Relaxed structures from a DFT study of ZnEt2 adsorbed on bare Cu2O(111)

They can include metastable forms and reference structures, such as a clean host or a free molecule. Learned potentials proposed many of the starting structures, and made any amorphous part.

A slab (4 C, 64 Cu, 10 H, 32 O and 1 Zn atoms), relaxed in r2SCAN+rVV10 with the first 48 atoms held:
111
Lattice="11.9648 0 0 -5.9824 10.3618 0 0 0 33" pbc="T T F"
O 3.5 1.739 5
O 9.482 1.739 5
O 0.509 6.92 5
O 6.491 6.92 5
Cu -1.04 2.603 5.627
Cu 4.942 2.603 5.627
Cu -4.031 7.784 5.627
Cu 1.951 7.784 5.627
Cu 3.378 0.077 5.687
Cu 9.361 0.077 5.687
Cu 2.124 2.662 5.716
Cu 8.107 2.662 5.716
Cu 0.387 5.258 5.687
Cu 6.369 5.258 5.687
Cu -0.867 7.843 5.716
Cu 5.116 7.843 5.716
O 0.505 3.472 6.111
O 6.487 3.472 6.111
O -2.486 8.653 6.111
O 3.496 8.653 6.111
Cu -2.011 4.684 6.224
Cu 3.971 4.684 6.224
Cu -5.002 9.865 6.224
Cu 0.98 9.865 6.224
O -0.15 0.395 7.472
O 5.833 0.395 7.472
O -3.141 5.576 7.472
O 2.841 5.576 7.472
Cu 0.05 3.676 7.914
Cu 6.032 3.676 7.914
Cu -2.941 8.857 7.914
Cu 3.041 8.857 7.914
Cu 1.334 1.229 8.211
Cu 4.325 1.218 8.158
Cu 7.316 1.229 8.211
Cu 10.307 1.218 8.158
Cu -1.658 6.41 8.211
Cu 1.334 6.399 8.158
Cu 4.325 6.41 8.211
Cu 7.316 6.399 8.158
Cu 2.772 3.872 8.253
Cu 8.754 3.872 8.253
Cu -0.219 9.053 8.253
Cu 5.763 9.053 8.253
O 2.842 2.11 8.836
O 8.824 2.11 8.836
O -0.149 7.291 8.836
O 5.833 7.291 8.836
O -0.259 3.691 9.746
O 5.737 3.898 9.735
O -3.253 9.093 9.732
O 2.778 8.88 9.755
Cu -1.713 4.694 10.309
Cu 7.245 4.8 10.336
Cu 1.298 9.858 10.29
Cu -0.283 1.957 10.435
Cu 5.775 2.17 10.414
Cu -3.208 7.377 10.429
Cu -1.729 9.949 10.356
Cu 1.233 4.556 10.452
Cu 4.237 4.684 10.505
Cu 2.756 7.165 10.481
Cu 4.257 9.715 10.521
Cu -4.758 9.856 10.508
Cu 8.708 1.788 10.647
Cu 2.914 2.072 10.654
Cu -0.281 7.049 10.657
Cu 5.813 7.247 10.669
O 5.798 0.411 10.969
O -3.177 5.622 10.982
O 2.687 5.449 11.205
O 11.677 0.281 11.253
Cu 1.161 2.799 12.442
Cu 8.806 4.393 12.412
Cu -0.041 9.57 12.423
O 8.565 1.384 12.46
O 2.918 2.096 12.484
O -0.451 6.691 12.473
O 5.868 7.206 12.508
Cu 4.524 2.965 12.733
Cu 2.897 0.283 12.827
Cu 6.01 5.39 12.796
Cu 4.151 7.792 12.84
Cu -4.542 8.166 12.78
Cu 10.057 2.367 12.903
Cu 7.27 2.614 12.888
Cu -0.509 4.893 12.853
Cu -1.766 7.914 12.875
Cu 2.462 9.953 12.902
Cu 2.352 5.063 13.007
Cu 1.104 7.528 13.002
Cu 0.027 0.269 13.114
O -0.389 3.184 13.47
O 5.992 3.72 13.472
O -3.08 8.968 13.482
O 2.6 8.297 13.619
H 3.237 4.195 14.466
Zn 0.817 1.913 14.737
H 1.549 4.98 14.67
H 5.642 9.39 14.675
C 11.822 0.036 15.096
H 9.711 0.577 15.181
C 2.398 4.434 15.165
C 1.897 3.148 15.828
H -5.29 10.194 15.778
C 10.572 0.508 15.851
H 2.817 5.168 15.859
H 2.759 2.608 16.229
H 10.698 1.496 16.307
H 1.276 3.422 16.688
H 4.326 10.174 16.652

The free adsorbate (4 C, 10 H and 1 Zn atoms), relaxed in r2SCAN+rVV10:
15
pbc="F F F"
Zn -0.063 0.036 0.137
C -0.839 -2.778 0.2
C -1.37 -1.367 -0.08
H -1.613 -3.54 0.068
H -0.015 -3.042 -0.466
H -0.466 -2.877 1.222
H -2.219 -1.15 0.578
H -1.769 -1.314 -1.099
C 0.946 2.717 -0.439
C 1.248 1.436 0.35
H -0.007 3.161 -0.144
H 1.715 3.481 -0.289
H 0.89 2.528 -1.513
H 2.227 1.04 0.056
H 1.335 1.668 1.417

A slab (64 Cu and 32 O atoms), relaxed in r2SCAN+rVV10 with the first 48 atoms held:
96
Lattice="11.9648 0 0 -5.9824 10.3618 0 0 0 26" pbc="T T F"
O 3.5 1.739 5
O 9.482 1.739 5
O 0.509 6.92 5
O 6.491 6.92 5
Cu -1.04 2.603 5.627
Cu 4.942 2.603 5.627
Cu -4.031 7.784 5.627
Cu 1.951 7.784 5.627
Cu 3.378 0.077 5.687
Cu 9.361 0.077 5.687
Cu 2.124 2.662 5.716
Cu 8.107 2.662 5.716
Cu 0.387 5.258 5.687
Cu 6.369 5.258 5.687
Cu -0.867 7.843 5.716
Cu 5.116 7.843 5.716
O 0.505 3.472 6.111
O 6.487 3.472 6.111
O -2.486 8.653 6.111
O 3.496 8.653 6.111
Cu -2.011 4.684 6.224
Cu 3.971 4.684 6.224
Cu -5.002 9.865 6.224
Cu 0.98 9.865 6.224
O -0.15 0.395 7.472
O 5.833 0.395 7.472
O -3.141 5.576 7.472
O 2.841 5.576 7.472
Cu 0.05 3.676 7.914
Cu 6.032 3.676 7.914
Cu -2.941 8.857 7.914
Cu 3.041 8.857 7.914
Cu 1.334 1.229 8.211
Cu 4.325 1.218 8.158
Cu 7.316 1.229 8.211
Cu 10.307 1.218 8.158
Cu -1.658 6.41 8.211
Cu 1.334 6.399 8.158
Cu 4.325 6.41 8.211
Cu 7.316 6.399 8.158
Cu 2.772 3.872 8.253
Cu 8.754 3.872 8.253
Cu -0.219 9.053 8.253
Cu 5.763 9.053 8.253
O 2.842 2.11 8.836
O 8.824 2.11 8.836
O -0.149 7.291 8.836
O 5.833 7.291 8.836
O -0.212 3.889 9.738
O 5.791 3.897 9.729
O 2.812 9.023 9.749
O -3.146 9.079 9.739
Cu 5.775 2.11 10.246
Cu -0.208 2.138 10.34
Cu 4.227 4.725 10.278
Cu -1.75 4.772 10.29
Cu -4.711 9.885 10.316
Cu 1.308 4.706 10.434
Cu 7.292 4.766 10.395
Cu 2.78 7.296 10.438
Cu -1.645 9.932 10.436
Cu 1.317 9.881 10.428
Cu 4.309 9.903 10.427
Cu -3.122 7.37 10.455
Cu 9.03 2.164 10.68
Cu 3.106 2.27 10.674
Cu -0.079 7.289 10.67
Cu 5.973 7.456 10.673
O -0.18 0.432 11.063
O 5.835 0.436 11.094
O -3.204 5.642 11.108
O 2.788 5.568 11.129
Cu 1.146 1.077 12.27
Cu 6.858 1.45 12.333
O 3.69 2.593 12.445
Cu 4.154 5.925 12.406
O 9.461 2.291 12.504
O 0.018 7.284 12.515
O 6.248 7.742 12.497
Cu -2.14 5.341 12.661
Cu 9.128 0.5 12.802
Cu 1.577 8.238 12.765
Cu -1.47 8.331 12.8
Cu 4.546 8.378 12.801
Cu -4.207 8.755 12.826
Cu 3.452 0.813 12.882
Cu 5.248 3.495 12.905
Cu -0.949 3.156 12.991
Cu 2.037 3.229 12.959
Cu 8.065 3.372 13.024
Cu 0.226 5.54 13.02
Cu 6.453 5.987 12.994
O 3.013 9.15 13.343
O -2.691 9.487 13.459
O 0.54 3.901 13.689
O 6.68 4.329 13.65
